Relaxed structures from a DFT study of a Si dangling bond (backed by three Si, a centre of the Pb family) near the interface of SiO2 on Si(001) under 1.5% biaxial tension

They can include metastable forms and reference structures, such as a clean host or a free molecule. Learned potentials proposed many of the starting structures, and made any amorphous part.

A periodic cell (H11O138Si266, net moment 1 μB), relaxed in HSE06:
415
Lattice="11.0519 11.0519 0 -11.0519 11.0519 0 0.5807 0.1501 29.684" pbc="T T T"
O -8.19 8.311 0.187
O 2.862 8.312 0.187
O -2.601 2.74 0.291
O -2.602 13.793 0.29
Si 1.703 7.21 0.628
Si 1.703 18.261 0.627
Si -1.744 9.248 0.74
Si -7.065 9.441 0.651
Si 3.987 9.442 0.651
Si -9.728 12.323 0.721
Si 1.323 12.324 0.721
Si -6.58 15.236 0.658
Si 4.471 15.235 0.657
Si -1.744 20.3 0.74
Si -3.455 7.497 0.789
Si -3.691 12.649 0.784
Si 7.361 12.649 0.784
Si -3.456 18.55 0.789
Si -1.482 3.813 0.871
Si -1.483 14.866 0.871
Si 2.887 5.51 1.864
Si -5.374 8.328 1.935
Si 5.678 8.328 1.935
Si 2.886 16.561 1.863
Si -2.601 5.595 1.98
Si 0.1 8.328 1.968
Si -8.185 11.061 1.987
Si 2.867 11.062 1.986
Si -2.601 16.647 1.98
Si 0.099 19.379 1.968
Si -2.619 11.008 2.078
Si 8.433 11.008 2.078
Si -5.291 13.861 2.054
Si 5.761 13.861 2.054
Si 0.067 2.641 2.162
Si 0.067 13.693 2.162
Si 1.522 4.141 3.294
Si -6.747 6.872 3.254
Si 4.305 6.873 3.255
Si -9.576 9.698 3.343
Si 1.476 9.699 3.343
Si -6.757 12.45 3.307
Si 4.295 12.45 3.307
Si 1.522 15.193 3.294
Si -3.971 4.224 3.385
Si -1.182 6.885 3.357
Si -4.093 9.711 3.378
Si 6.959 9.711 3.378
Si -3.971 15.276 3.385
Si -1.182 17.937 3.357
Si -1.264 12.334 3.489
Si 9.788 12.333 3.489
Si -8.148 8.272 4.612
Si 2.904 8.273 4.612
Si -2.626 2.774 4.715
Si 0.177 5.507 4.696
Si -5.404 5.55 4.697
Si -2.64 8.288 4.65
Si -5.424 11.09 4.722
Si 5.627 11.09 4.722
Si -8.146 13.826 4.655
Si -2.626 13.826 4.715
Si 2.905 13.827 4.655
Si -5.404 16.602 4.697
Si 0.177 16.559 4.696
Si -2.64 19.34 4.65
Si 0.145 11.008 4.783
Si 0.145 22.059 4.783
Si -1.218 4.133 6.037
Si -4.01 6.925 6.027
Si 1.55 6.905 6.012
Si -6.801 9.663 6.006
Si 4.25 9.664 6.007
Si -9.523 12.444 6.033
Si 1.528 12.445 6.034
Si -4.024 12.462 6.05
Si 7.027 12.462 6.05
Si -6.775 15.205 6.022
Si -1.218 15.185 6.037
Si 4.276 15.205 6.022
Si -4.01 17.977 6.027
Si 1.55 17.957 6.012
Si -1.272 9.635 6.057
Si -1.272 20.687 6.057
Si 0.147 2.754 7.391
Si -2.621 5.521 7.351
Si 2.91 5.533 7.382
Si -5.402 8.307 7.366
Si 0.138 8.261 7.361
Si 5.65 8.307 7.366
Si -8.162 11.046 7.364
Si 2.888 11.048 7.365
Si -2.639 11.059 7.381
Si 8.413 11.058 7.381
Si -5.398 13.837 7.378
Si 0.147 13.807 7.393
Si 5.654 13.837 7.378
Si -2.62 16.572 7.351
Si 2.91 16.585 7.382
Si 0.138 19.313 7.361
Si 1.531 4.138 8.719
Si -1.236 6.883 8.699
Si 4.288 6.921 8.73
Si -4.033 9.69 8.72
Si 1.499 9.664 8.7
Si 7.018 9.69 8.72
Si -6.781 12.442 8.687
Si -1.251 12.431 8.736
Si 4.269 12.444 8.688
Si 9.802 12.43 8.735
Si -3.998 15.206 8.713
Si 1.53 15.191 8.72
Si 7.053 15.207 8.711
Si -1.236 17.935 8.7
Si 4.288 17.973 8.73
Si 1.501 20.715 8.699
Si 0.14 5.506 10.048
Si -2.635 8.27 10.011
Si 8.416 8.27 10.011
Si -5.421 11.093 10.049
Si 5.629 11.094 10.047
Si 2.883 8.307 10.062
Si 0.135 11.034 10.063
Si -8.131 13.811 10.057
Si -2.637 13.824 10.08
Si 2.92 13.814 10.059
Si 8.415 13.824 10.078
Si -5.366 16.586 10.061
Si 0.14 16.558 10.051
Si 5.686 16.586 10.061
Si 2.883 19.359 10.063
Si 0.137 22.085 10.061
Si -1.235 4.149 11.414
Si -3.986 6.913 11.403
Si 1.523 6.876 11.386
Si 7.065 6.914 11.404
Si -1.275 9.632 11.362
Si 9.779 9.631 11.359
Si -6.804 9.731 11.393
Si 4.247 9.732 11.392
Si -9.507 12.417 11.384
Si 1.544 12.418 11.385
Si -4.067 12.469 11.417
Si 6.983 12.47 11.413
Si -6.737 15.194 11.399
Si -1.235 15.202 11.416
Si 4.314 15.199 11.402
Si 1.522 17.929 11.39
Si 8.348 11.004 12.646
Si 0.173 2.743 12.697
Si 2.952 5.523 12.729
Si 0.082 8.212 12.694
Si -5.398 8.341 12.664
Si 5.652 8.343 12.664
Si -2.704 11.004 12.656
Si 0.174 13.796 12.699
Si 2.952 16.58 12.736
Si 0.081 19.266 12.698
Si -2.608 5.533 12.779
Si -8.162 11.083 12.812
Si 2.891 11.084 12.812
Si -5.404 13.866 12.843
Si 5.648 13.866 12.841
Si -2.61 16.587 12.781
Si -1.295 12.381 13.891
Si 9.752 12.381 13.885
Si 1.581 4.112 14.044
Si 4.331 6.986 14.027
Si 1.456 9.579 13.985
Si 1.581 15.166 14.047
Si 4.332 18.044 14.034
Si 1.456 20.631 13.988
Si -4.066 9.668 14.072
Si 6.988 9.672 14.066
Si -1.242 6.891 14.167
Si -6.789 12.487 14.224
Si 4.262 12.489 14.223
Si -3.982 15.27 14.187
Si 7.07 15.269 14.184
Si -1.246 17.943 14.171
Si -0.013 10.914 15.214
Si 11.034 10.917 15.209
Si -2.53 13.758 15.336
Si 8.52 13.757 15.333
Si 0.224 5.456 15.401
Si -2.687 8.314 15.45
Si 2.854 8.279 15.358
Si 0.222 16.507 15.405
Si 2.858 19.335 15.362
Si -5.227 5.841 15.474
Si 5.822 5.843 15.475
Si 8.36 8.319 15.451
Si -5.378 11.064 15.49
Si 5.673 11.069 15.489
Si 3.072 3.029 15.577
Si 3.075 14.082 15.579
O 1.038 0.891 15.93
O 1.05 11.927 15.941
Si -0.783 3.689 16.574
Si -0.777 14.735 16.578
Si 4.252 4.708 16.68
Si 1.804 6.64 16.709
Si 4.125 9.728 16.655
Si -6.953 9.753 16.691
Si -1.543 9.903 16.692
Si 9.507 9.906 16.692
Si -3.662 12.22 16.71
Si 7.389 12.222 16.712
Si 4.253 15.761 16.681
Si 1.804 17.694 16.708
Si 0.823 2.043 17.045
O 2.337 2.641 17.042
Si -4.046 7.231 17.047
Si 6.999 7.235 17.048
Si 0.831 13.088 17.048
O 2.343 13.689 17.044
O 3.034 5.682 17.236
O -2.586 11.074 17.216
O 8.465 11.077 17.217
O 3.035 16.737 17.235
H -7.856 10.681 17.428
H -1.202 4.083 17.935
O -5.968 15.111 17.925
H -1.194 15.127 17.94
O 5.084 15.114 17.926
O 1.021 7.282 17.988
O -0.934 9.107 17.992
O -4.19 13.118 17.971
O 6.862 13.12 17.972
O 1.022 18.337 17.987
O -0.933 20.161 17.99
Si -5.562 8.659 18.176
Si 5.481 8.671 18.184
O 0.327 1.276 18.377
O 0.332 12.327 18.383
Si -4.651 14.518 18.641
Si 6.4 14.519 18.643
O -3.42 4.538 18.663
O -1.4 6.56 18.737
Si -0.323 7.788 18.723
O -3.42 15.59 18.658
O -1.402 17.614 18.733
Si -0.324 18.841 18.72
Si -2.97 6.1 18.909
Si -2.971 17.152 18.907
O -4.954 9.947 19.015
O 6.106 9.948 19.022
O -6.147 7.637 19.33
O 4.891 7.648 19.329
Si 0.073 1.241 19.965
Si 0.074 12.29 19.97
O -5.112 14.196 20.14
O 5.937 14.197 20.142
O 0.109 8.266 20.206
O 0.106 19.319 20.205
O -1.519 12.228 20.318
O 9.532 12.233 20.319
O 0.75 2.581 20.534
O -3.229 6.355 20.506
Si -5.251 10.528 20.504
Si 5.802 10.532 20.508
O -10.338 10.906 20.533
O 0.716 10.905 20.539
O 0.747 13.632 20.541
O -3.228 17.405 20.504
O -6.213 11.823 20.556
O 4.837 11.824 20.557
O -7.694 13.957 20.789
O 3.356 13.957 20.793
Si -6.354 7.786 20.934
Si 4.694 7.79 20.937
Si -6.209 13.383 20.996
Si 4.841 13.384 20.998
O 1.756 4.98 21.137
O -3.834 10.993 21.103
O 7.216 11 21.109
O 1.754 16.033 21.135
Si 0.049 9.565 21.17
Si 0.047 20.619 21.167
O 3.172 7.343 21.26
O -5.998 9.329 21.319
O 5.054 9.332 21.324
O 3.174 18.392 21.253
Si 1.905 3.356 21.351
Si -2.291 11.291 21.406
Si 8.761 11.296 21.407
Si 1.902 14.41 21.354
O -1.514 9.875 21.465
O 9.536 9.879 21.461
O -5.386 6.822 21.791
O 5.665 6.823 21.785
Si -3.914 6.185 21.969
Si -3.915 17.237 21.967
Si 2.441 17.185 22.049
Si 2.441 6.132 22.052
O -3.992 4.63 22.443
O -3.994 15.683 22.442
O -5.707 13.59 22.521
O 5.345 13.589 22.523
O 0.805 20.295 22.548
O 0.807 9.239 22.551
O -2.201 12.036 22.824
O 8.855 12.038 22.826
O 1.664 2.903 22.876
O 3.582 5.332 22.873
O 1.662 13.962 22.881
O 3.58 16.385 22.872
O 1.395 6.754 23.11
O -3.149 7.02 23.13
O 1.396 17.81 23.105
O -3.15 18.072 23.128
Si -4.749 14.579 23.373
Si 6.303 14.579 23.373
H 2.09 3.373 23.598
H 2.086 14.436 23.601
Si 0.714 8.1 23.691
Si 0.713 19.155 23.687
O -0.816 7.776 24.02
O -0.817 18.828 24.016
O -3.736 13.636 24.212
O 7.315 13.636 24.214
Si -2.831 12.292 24.276
Si 8.222 12.292 24.278
Si 4.019 5.185 24.407
O -5.66 15.401 24.43
O 5.391 15.402 24.429
Si 4.018 16.238 24.405
Si -2.279 7.314 24.464
Si -2.279 18.366 24.462
O -3.7 10.971 24.704
O 7.352 10.971 24.703
O 1.434 8.614 25.029
O 1.432 19.668 25.026
O 2.796 4.335 25.066
O 4.211 6.644 25.056
O 2.796 15.388 25.066
O 4.21 17.697 25.055
O -2.16 5.924 25.305
O -1.576 12.566 25.262
O 9.475 12.567 25.265
O -2.159 16.976 25.303
O -2.903 8.52 25.373
O 8.149 8.519 25.371
O -5.425 8.9 25.471
O 5.627 8.899 25.471
H -8.152 10.63 25.484
H 2.902 10.627 25.485
Si -4.004 9.685 25.662
Si 7.048 9.685 25.661
O 0.821 2.747 25.893
O 0.821 13.799 25.892
Si -6.348 7.735 26.147
Si 4.705 7.734 26.148
Si -8.811 9.487 26.126
Si 2.242 9.486 26.128
Si 2.098 3.633 26.345
Si 2.098 14.684 26.345
Si -0.676 2.278 26.363
Si -0.676 13.328 26.361
O -1.466 3.664 26.723
Si -1.893 5.239 26.749
O -7.661 8.487 26.742
O 3.393 8.486 26.745
O -1.466 14.715 26.72
Si -1.892 16.291 26.746
O -7.822 13.756 27.024
O 3.231 13.754 27.022
O -5.588 15.221 27.148
O 5.464 15.221 27.147
O -5.498 6.868 27.242
O 5.555 6.868 27.242
O 1.207 10.071 27.242
O -4.025 10.333 27.157
O 7.028 10.333 27.157
O 1.206 21.123 27.241
O 1.666 4.818 27.34
O 1.666 15.867 27.342
O -0.437 1.165 27.535
O -0.678 6.077 27.454
O -0.437 12.216 27.532
O -5.607 12.511 27.49
O 5.447 12.51 27.489
O -0.677 17.128 27.451
O -3.281 5.38 27.566
O -3.28 16.432 27.565
Si -6.375 13.917 27.725
Si 4.678 13.916 27.724
Si -4.87 16.528 27.812
Si 6.181 16.529 27.812
Si 0.228 10.9 28.238
Si 11.28 10.9 28.239
Si -4.802 11.29 28.212
Si 6.251 11.29 28.212
Si 0.62 5.581 28.299
Si 0.62 16.632 28.298
O -0.887 9.882 28.853
O 10.165 9.883 28.854
O 1.445 6.778 29.011
H -3.162 7.393 29.043
O -5.843 10.35 29.027
O 5.21 10.35 29.026
O 1.445 17.829 29.01
H -3.162 18.445 29.043
O -3.722 12.005 29.176
O 7.331 12.005 29.176
O -6.571 14.247 29.299
O 4.482 14.246 29.298
H 2.478 2.337 29.418
O 0.055 4.507 29.353
H 2.476 13.39 29.417
O 0.053 15.559 29.353
O -5.145 16.452 29.414
O 5.905 16.453 29.413
O -10.015 11.374 29.551
O 1.035 11.376 29.552

A periodic cell (H11O138Si266, charge -1), relaxed in HSE06:
415
Lattice="11.0519 11.0519 0 -11.0519 11.0519 0 0.5807 0.1501 29.684" pbc="T T T"
O -8.19 8.312 0.185
O 2.862 8.312 0.187
O -2.601 2.741 0.29
O -2.602 13.793 0.29
Si 1.704 7.21 0.629
Si 1.703 18.262 0.628
Si -1.742 9.25 0.741
Si -7.065 9.442 0.652
Si 3.988 9.443 0.652
Si -9.726 12.324 0.72
Si 1.325 12.326 0.722
Si -6.579 15.236 0.659
Si 4.472 15.236 0.658
Si -1.741 20.303 0.741
Si -3.454 7.499 0.79
Si -3.691 12.649 0.786
Si 7.361 12.65 0.786
Si -3.453 18.551 0.791
Si -1.482 3.814 0.872
Si -1.483 14.867 0.871
Si 2.888 5.51 1.865
Si -5.373 8.329 1.937
Si 5.679 8.329 1.937
Si 2.887 16.562 1.865
Si -2.6 5.595 1.981
Si 0.101 8.328 1.97
Si -8.185 11.061 1.988
Si 2.867 11.062 1.988
Si -2.6 16.647 1.982
Si 0.101 19.38 1.97
Si -2.619 11.009 2.08
Si 8.434 11.01 2.08
Si -5.291 13.861 2.057
Si 5.761 13.862 2.056
Si 0.068 2.641 2.163
Si 0.067 13.694 2.162
Si 1.523 4.141 3.296
Si -6.746 6.872 3.257
Si 4.306 6.873 3.258
Si -9.575 9.698 3.347
Si 1.477 9.699 3.346
Si -6.757 12.45 3.31
Si 4.295 12.45 3.309
Si 1.523 15.193 3.296
Si -3.97 4.224 3.387
Si -1.181 6.886 3.359
Si -4.092 9.711 3.381
Si 6.96 9.712 3.381
Si -3.971 15.276 3.388
Si -1.181 17.938 3.36
Si -1.263 12.335 3.491
Si 9.789 12.334 3.491
Si -8.147 8.272 4.616
Si 2.905 8.274 4.616
Si -2.626 2.774 4.718
Si -5.404 5.549 4.7
Si 0.178 5.508 4.699
Si -2.639 8.288 4.654
Si -5.424 11.089 4.726
Si 5.628 11.09 4.725
Si -8.146 13.827 4.659
Si -2.625 13.826 4.718
Si 2.906 13.826 4.659
Si -5.403 16.603 4.7
Si 0.178 16.559 4.699
Si -2.639 19.34 4.654
Si 0.146 11.008 4.786
Si 0.145 22.06 4.786
Si -1.217 4.133 6.041
Si -4.009 6.924 6.031
Si 1.551 6.906 6.016
Si -6.801 9.662 6.011
Si 4.251 9.664 6.012
Si -9.524 12.445 6.037
Si 1.53 12.444 6.038
Si -6.775 15.206 6.027
Si -1.217 15.185 6.042
Si 4.277 15.204 6.027
Si -4.01 17.978 6.031
Si 1.551 17.956 6.017
Si -1.271 9.635 6.061
Si -4.023 12.462 6.054
Si 7.028 12.462 6.054
Si -1.272 20.688 6.061
Si 0.147 2.756 7.397
Si -2.62 5.52 7.356
Si 2.911 5.535 7.388
Si -5.4 8.306 7.371
Si 0.14 8.262 7.366
Si 5.65 8.308 7.372
Si -8.164 11.046 7.368
Si 2.889 11.047 7.371
Si -2.636 11.058 7.386
Si 8.412 11.058 7.387
Si -5.397 13.838 7.382
Si 0.148 13.806 7.397
Si 5.653 13.835 7.384
Si -2.62 16.573 7.356
Si 2.91 16.582 7.387
Si 0.138 19.312 7.365
Si 1.531 4.14 8.724
Si -1.234 6.883 8.704
Si 4.289 6.923 8.738
Si -4.03 9.689 8.725
Si 1.502 9.663 8.708
Si 7.018 9.691 8.728
Si -6.784 12.444 8.69
Si -1.248 12.429 8.742
Si 4.271 12.441 8.696
Si 9.801 12.431 8.741
Si -3.999 15.208 8.718
Si 1.532 15.187 8.727
Si 7.054 15.204 8.717
Si -1.237 17.935 8.705
Si 4.289 17.97 8.736
Si 1.499 20.715 8.704
Si -2.63 8.27 10.019
Si 8.415 8.269 10.019
Si -5.423 11.093 10.048
Si 0.142 5.509 10.057
Si 2.887 8.31 10.074
Si 0.139 11.034 10.072
Si 5.627 11.09 10.059
Si -8.131 13.814 10.062
Si -2.636 13.824 10.082
Si 2.92 13.809 10.069
Si 8.412 13.821 10.086
Si -5.365 16.589 10.069
Si 0.14 16.556 10.054
Si 5.685 16.581 10.069
Si 2.883 19.356 10.066
Si 0.134 22.084 10.068
Si -1.235 4.15 11.416
Si 4.311 4.15 11.407
Si -3.984 6.911 11.406
Si 1.525 6.879 11.398
Si 7.062 6.919 11.416
Si -1.267 9.629 11.372
Si 9.771 9.636 11.369
Si -6.804 9.73 11.394
Si 4.25 9.729 11.412
Si -9.509 12.419 11.386
Si 1.553 12.408 11.4
Si -4.071 12.47 11.415
Si 6.982 12.467 11.425
Si -1.234 15.199 11.421
Si 4.317 15.189 11.413
Si 1.521 17.928 11.393
Si -2.711 11.002 12.649
Si 0.171 2.743 12.701
Si 2.96 5.538 12.745
Si 0.1 8.224 12.715
Si -5.399 8.339 12.665
Si 5.656 8.341 12.688
Si 8.332 10.994 12.668
Si 0.174 13.789 12.701
Si 2.95 16.575 12.738
Si 0.078 19.264 12.698
Si -2.607 5.533 12.784
Si -8.162 11.083 12.811
Si 2.894 11.077 12.841
Si -5.403 13.869 12.842
Si -2.608 16.585 12.784
Si 5.64 13.85 12.861
Si -1.298 12.369 13.885
Si 9.745 12.382 13.884
Si 1.58 4.119 14.041
Si 1.496 9.549 14.033
Si 4.33 18.041 14.034
Si 1.453 20.633 13.987
Si 4.32 7.005 14.061
Si -4.066 9.668 14.071
Si 6.964 9.685 14.107
Si 1.585 15.156 14.052
Si -1.235 6.888 14.165
Si -6.79 12.489 14.222
Si -3.983 15.27 14.19
Si 7.073 15.262 14.182
Si -1.248 17.947 14.173
Si 4.285 12.453 14.265
Si -0.001 10.911 15.205
Si 11.026 10.916 15.207
Si 8.508 13.744 15.341
Si -2.526 13.757 15.327
Si 0.239 5.469 15.406
Si -2.679 8.317 15.446
Si 0.222 16.508 15.396
Si 2.857 19.336 15.359
Si -5.227 5.835 15.469
Si 5.829 5.848 15.475
Si 8.349 8.309 15.455
Si 2.956 8.354 15.454
Si -5.377 11.067 15.488
Si 3.072 3.034 15.571
Si 5.6 10.984 15.588
Si 3.077 14.062 15.584
O 1.033 0.885 15.93
O 1.014 11.993 15.897
Si -0.784 3.694 16.563
Si -0.79 14.753 16.578
Si 4.255 4.711 16.674
Si 1.836 6.677 16.695
Si -6.952 9.753 16.688
Si -1.533 9.909 16.689
Si 9.498 9.902 16.685
Si -3.656 12.224 16.707
Si 7.351 12.194 16.703
Si 4.25 15.754 16.675
Si 1.803 17.691 16.703
Si 3.858 9.985 16.899
Si 0.821 2.047 17.036
O 2.338 2.637 17.033
Si -4.044 7.231 17.039
Si 0.816 13.11 17.044
Si 6.959 7.268 17.054
O 2.325 13.715 17.051
O 3.031 5.672 17.231
O -2.586 11.073 17.213
O 8.469 11.081 17.209
O 3.039 16.74 17.228
H -7.855 10.678 17.428
H -1.197 4.082 17.927
O -5.98 15.092 17.919
O 5.087 15.122 17.925
H -1.228 15.156 17.929
O 1.02 7.274 17.982
O -0.94 9.105 17.993
O -4.18 13.12 17.971
O 6.865 13.12 17.968
O 1.022 18.333 17.985
O -0.918 20.174 17.985
Si 5.389 8.737 18.101
Si -5.56 8.656 18.171
O 0.337 1.285 18.378
O 0.308 12.327 18.365
Si -4.653 14.521 18.634
Si 6.403 14.517 18.635
O -3.418 4.539 18.659
O -1.401 6.559 18.736
Si -0.319 7.784 18.712
O -3.435 15.603 18.653
O -1.411 17.625 18.715
Si -0.328 18.843 18.709
Si -2.969 6.099 18.901
Si -2.989 17.173 18.887
O -4.952 9.943 19.016
O 6.129 9.94 18.997
O -6.144 7.636 19.329
O 4.871 7.67 19.28
Si 0.073 1.239 19.961
Si 0.07 12.289 19.953
O -5.112 14.19 20.135
O 5.941 14.207 20.138
O 0.106 8.261 20.202
O 0.107 19.314 20.198
O -1.522 12.234 20.317
O 9.533 12.229 20.315
O 0.745 2.575 20.548
O -3.233 6.357 20.5
Si -5.252 10.527 20.501
Si 5.805 10.523 20.468
O -10.337 10.903 20.529
O 0.708 10.905 20.527
O 4.848 11.826 20.541
O 0.752 13.628 20.524
O -3.21 17.404 20.5
O -6.217 11.819 20.555
O -7.697 13.951 20.789
O 3.362 13.956 20.794
Si -6.352 7.785 20.932
Si 4.691 7.798 20.88
Si -6.21 13.381 20.989
Si 4.848 13.379 20.985
O 1.756 4.974 21.145
O -3.838 10.996 21.106
O 7.214 10.996 21.098
O 1.757 16.029 21.129
O 3.172 7.339 21.236
Si 0.046 9.564 21.156
Si 0.046 20.615 21.157
O -5.998 9.329 21.32
O 5.051 9.333 21.296
Si 1.905 14.403 21.342
O 3.176 18.39 21.253
Si 1.904 3.351 21.355
Si -2.292 11.291 21.398
Si 8.755 11.289 21.395
O -1.52 9.873 21.452
O 9.537 9.874 21.458
O 5.659 6.825 21.739
O -5.386 6.824 21.795
Si -3.925 17.245 21.945
Si 2.45 6.138 22.039
Si -3.913 6.187 21.962
Si 2.44 17.182 22.042
O -3.989 4.634 22.444
O -4.007 15.691 22.435
O 0.797 9.245 22.544
O -5.71 13.587 22.517
O 5.35 13.587 22.514
O 0.804 20.291 22.541
O -2.198 12.027 22.823
O 8.852 12.03 22.819
O 1.673 2.898 22.884
O 3.589 5.341 22.869
O 1.653 13.959 22.871
O 3.578 16.384 22.869
O 1.405 6.762 23.102
O -3.145 7.021 23.125
O 1.394 17.805 23.1
O -3.173 18.074 23.126
Si -4.753 14.582 23.362
Si 6.304 14.577 23.364
H 2.094 3.377 23.601
H 2.085 14.429 23.588
Si 0.718 8.104 23.68
Si 0.706 19.15 23.676
O -0.809 7.772 24.023
O -0.825 18.822 24
O -3.734 13.641 24.2
O 7.319 13.637 24.209
Si -2.832 12.295 24.269
Si 8.223 12.292 24.268
Si 4.022 5.188 24.401
O -5.663 15.394 24.43
O 5.391 15.396 24.424
Si 4.02 16.235 24.4
Si -2.289 18.365 24.449
Si -2.276 7.316 24.458
O -3.704 10.978 24.706
O 7.354 10.975 24.708
O 1.437 8.621 25.02
O 1.419 19.662 25.022
O 2.796 4.343 25.064
O 4.218 6.643 25.059
O 2.797 15.391 25.066
O 4.217 17.694 25.05
O -2.162 5.928 25.305
O -1.579 12.57 25.259
O 9.479 12.569 25.255
O -2.163 16.979 25.298
O -2.902 8.524 25.366
O 8.149 8.52 25.368
O -5.425 8.902 25.472
O 5.628 8.903 25.478
H -8.159 10.621 25.47
H 2.905 10.633 25.489
Si -4.003 9.688 25.659
Si 7.051 9.686 25.661
O 0.823 2.749 25.892
O 0.821 13.801 25.892
Si -6.348 7.734 26.142
Si 4.706 7.736 26.15
Si -8.818 9.481 26.116
Si 2.242 9.488 26.123
Si 2.1 3.638 26.341
Si 2.099 14.686 26.342
Si -0.675 2.278 26.356
Si -0.677 13.331 26.357
O -1.465 3.665 26.718
Si -1.893 5.24 26.745
O -7.665 8.483 26.733
O 3.39 8.487 26.742
O -1.466 14.719 26.717
Si -1.892 16.295 26.74
O -7.818 13.761 27.02
O 3.232 13.756 27.021
O -5.582 15.222 27.148
O 5.465 15.222 27.146
O -5.5 6.869 27.24
O 5.553 6.87 27.248
O 1.204 10.072 27.237
O -4.024 10.333 27.157
O 7.031 10.333 27.159
O 1.205 21.121 27.234
O 1.666 4.818 27.341
O 1.667 15.868 27.341
O -0.675 17.131 27.446
O -0.436 1.164 27.527
O -0.678 6.077 27.453
O -0.439 12.217 27.528
O -5.607 12.511 27.489
O 5.447 12.51 27.49
O -3.28 5.381 27.565
O -3.277 16.437 27.563
Si -6.372 13.919 27.723
Si 4.679 13.917 27.723
Si -4.867 16.531 27.813
Si 6.181 16.53 27.81
Si 0.228 10.903 28.235
Si 11.282 10.901 28.234
Si -4.801 11.29 28.211
Si 6.253 11.29 28.212
Si 0.62 5.581 28.299
Si 0.619 16.633 28.296
O -0.885 9.886 28.854
O 10.168 9.885 28.854
O 1.445 6.778 29.011
H -3.163 7.397 29.044
O -5.842 10.35 29.026
O 5.211 10.35 29.027
O 1.444 17.83 29.01
H -3.158 18.447 29.044
O -3.722 12.006 29.175
O 7.331 12.007 29.177
O -6.568 14.249 29.297
O 4.484 14.248 29.297
O 0.049 15.561 29.349
H 2.482 2.339 29.419
O 0.054 4.507 29.352
H 2.481 13.394 29.421
O -5.14 16.451 29.415
O 5.905 16.453 29.412
O -10.009 11.378 29.542
O 1.039 11.381 29.544
